Relaxed surfaces of BiInO3 (Cmc21)

Miller indices refer to the conventional cell with roughly a = 3.3 Å, b = 10.6 Å, c = 7.9 Å. A slab's termination, or an adsorbate's site, needn't be the most stable one. Unless it was free, the lattice is the bulk crystal's, which may come from another functional.

A (130) slab (10 Bi, 10 In and 30 O atoms), relaxed in r2SCAN with the first 14 atoms held:
50
Lattice="7.2951 0 0 0 7.8809 0 0 0 25.394" pbc="T T F"
Bi 1.086 6.102 10.725
O 6.117 5.826 10.883
O 2.532 1.886 12.084
Bi 0.268 2.162 12.241
O 5.31 0.14 12.41
O 5.402 3.429 12.496
In 3.225 3.857 12.736
In 3.143 7.797 12.658
O 0.966 7.369 12.898
O 1.058 4.08 12.984
Bi 6.1 6.102 13.152
O 3.836 5.826 13.31
O 0.25 1.886 14.511
Bi 5.281 2.162 14.669
O 7.11 1.951 7.216
Bi 4.992 2.089 7.383
O 2.441 0.24 7.472
In 0.393 0.067 7.939
O 2.479 3.508 7.877
In 0.451 3.899 7.997
O 5.481 7.686 8.04
O 5.653 4.092 8.095
Bi 3.409 6.411 8.131
O 1.028 5.937 8.426
O 4.801 1.947 9.56
Bi 2.51 2.32 9.681
O 0.28 0.187 10.081
O 0.347 3.485 10.163
O 3.353 7.194 10.193
In 5.453 3.906 10.295
In 5.431 7.847 10.257
O 3.326 4.125 10.59
O 3.042 0.185 14.804
In 0.936 3.906 15.137
In 0.914 7.847 15.099
O 3.015 3.253 15.201
O 6.021 7.426 15.231
O 6.087 4.128 15.313
Bi 3.858 6.26 15.713
O 1.567 5.888 15.834
O 5.34 1.997 16.968
O 0.714 0.151 17.299
Bi 2.958 2.471 17.263
O 0.887 3.746 17.354
In 5.916 7.84 17.397
In 5.974 4.008 17.455
O 3.889 7.448 17.517
O 3.927 4.181 17.922
Bi 1.376 6.029 18.011
O 6.553 5.892 18.178

A (001) slab (4 Bi, 4 In and 12 O atoms), relaxed in r2SCAN with the first 10 atoms held:
20
Lattice="3.3309 0 0 1.6654 5.3155 0 0 0 28.4761" pbc="T T F"
O 1.665 4.421 11.17
Bi 3.331 2.879 11.446
O 1.665 1.479 12.714
In 3.331 0.056 13.142
O 3.331 3.963 13.365
O 3.331 0.895 15.111
Bi 1.665 2.437 15.387
O 3.331 3.837 16.654
In 1.665 5.259 17.082
O 1.665 1.352 17.306
O 3.331 0.914 7.262
Bi 1.666 2.303 7.572
O 3.331 3.804 8.801
In 1.666 5.199 9.169
O 1.666 1.336 9.458
O 1.665 4.393 19.035
Bi 3.331 2.894 19.379
O 1.665 1.441 20.631
In 3.331 0.064 20.967
O 3.331 4.062 21.243

A (010) slab (6 Bi, 6 In and 18 O atoms), relaxed in r2SCAN:
30
Lattice="3.3309 0 0 0 7.8809 0 0 0 29.9649" pbc="T T F"
Bi 0 5.94 7.47
O 0 0.111 8.205
O 0 3.944 8.342
O 1.665 5.989 8.811
In 1.665 0.183 9.568
In 1.665 3.963 9.704
O 1.665 2.059 10.568
O 0 7.772 11.024
O 0 4.478 11.146
Bi 0 1.744 12.149
Bi 1.665 5.706 12.518
O 1.665 0.534 13.513
O 1.665 3.793 13.618
O 0 5.994 14.088
In 0 0.07 14.95
In 0 4.01 15.015
O 0 2.054 15.877
O 1.665 7.734 16.347
O 1.665 4.474 16.451
Bi 1.665 1.766 17.447
Bi 0 5.685 17.815
O 0 0.538 18.819
O 0 3.831 18.941
O 1.665 5.999 19.397
In 1.665 0.023 20.261
In 1.665 4.123 20.397
O 1.665 2.048 21.154
O 0 0.003 21.623
O 0 4.051 21.759
Bi 0 2 22.495

A (021) slab (12 Bi, 12 In and 36 O atoms), relaxed in r2SCAN with the first 24 atoms held:
60
Lattice="6.6617 0 0 1.6654 9.506 0 0 0 27.929" pbc="T T F"
O 3.331 8.514 11.637
O 6.662 8.514 11.637
O 1.665 3.929 11.885
O 4.996 3.929 11.885
Bi 3.331 5.762 12.337
Bi 6.662 5.762 12.337
O 3.331 1.615 12.742
O 6.662 1.615 12.742
In 1.665 8.955 13.055
In 4.996 8.955 13.055
O 1.665 6.853 13.461
O 4.996 6.853 13.461
Bi 1.665 2.248 14.174
Bi 4.996 2.248 14.174
O 1.665 0.051 14.348
O 4.996 0.051 14.348
O 3.331 4.778 14.309
O 6.662 4.778 14.309
In 1.665 5.751 15.352
In 4.996 5.751 15.352
O 3.331 1.981 16.044
O 6.662 1.981 16.044
O 3.331 6.901 16.292
O 6.662 6.901 16.292
O 1.664 5.289 7.405
O 4.995 5.289 7.405
Bi 1.664 3.202 7.962
Bi 4.995 3.202 7.962
O 3.329 8.276 8.338
O 6.66 8.276 8.338
In 3.33 6.159 8.471
In 6.66 6.159 8.471
O 3.33 3.964 9.071
O 6.661 3.964 9.072
Bi 1.663 8.755 9.725
Bi 4.994 8.755 9.726
O 1.665 1.952 9.818
O 4.995 1.952 9.817
O 1.664 6.624 9.887
O 4.995 6.624 9.887
In 3.33 2.765 10.961
In 6.661 2.765 10.961
Bi 1.668 9.055 16.617
Bi 5.041 8.903 16.726
O 1.733 4.72 17.182
O 5.018 4.702 17.18
In 5.065 2.548 17.549
In 1.804 2.563 17.609
O 5.021 0.356 17.823
O 1.572 0.434 17.872
Bi 6.701 5.406 18.337
Bi 3.389 6.315 18.426
O 4.98 7.68 18.481
O 1.822 7.75 18.575
O 6.749 3.208 18.671
O 3.467 2.452 18.914
In 2.284 9.399 19.905
In 3.892 0.647 19.974
O 5.682 0.599 20.796
O 3.99 9.381 20.896
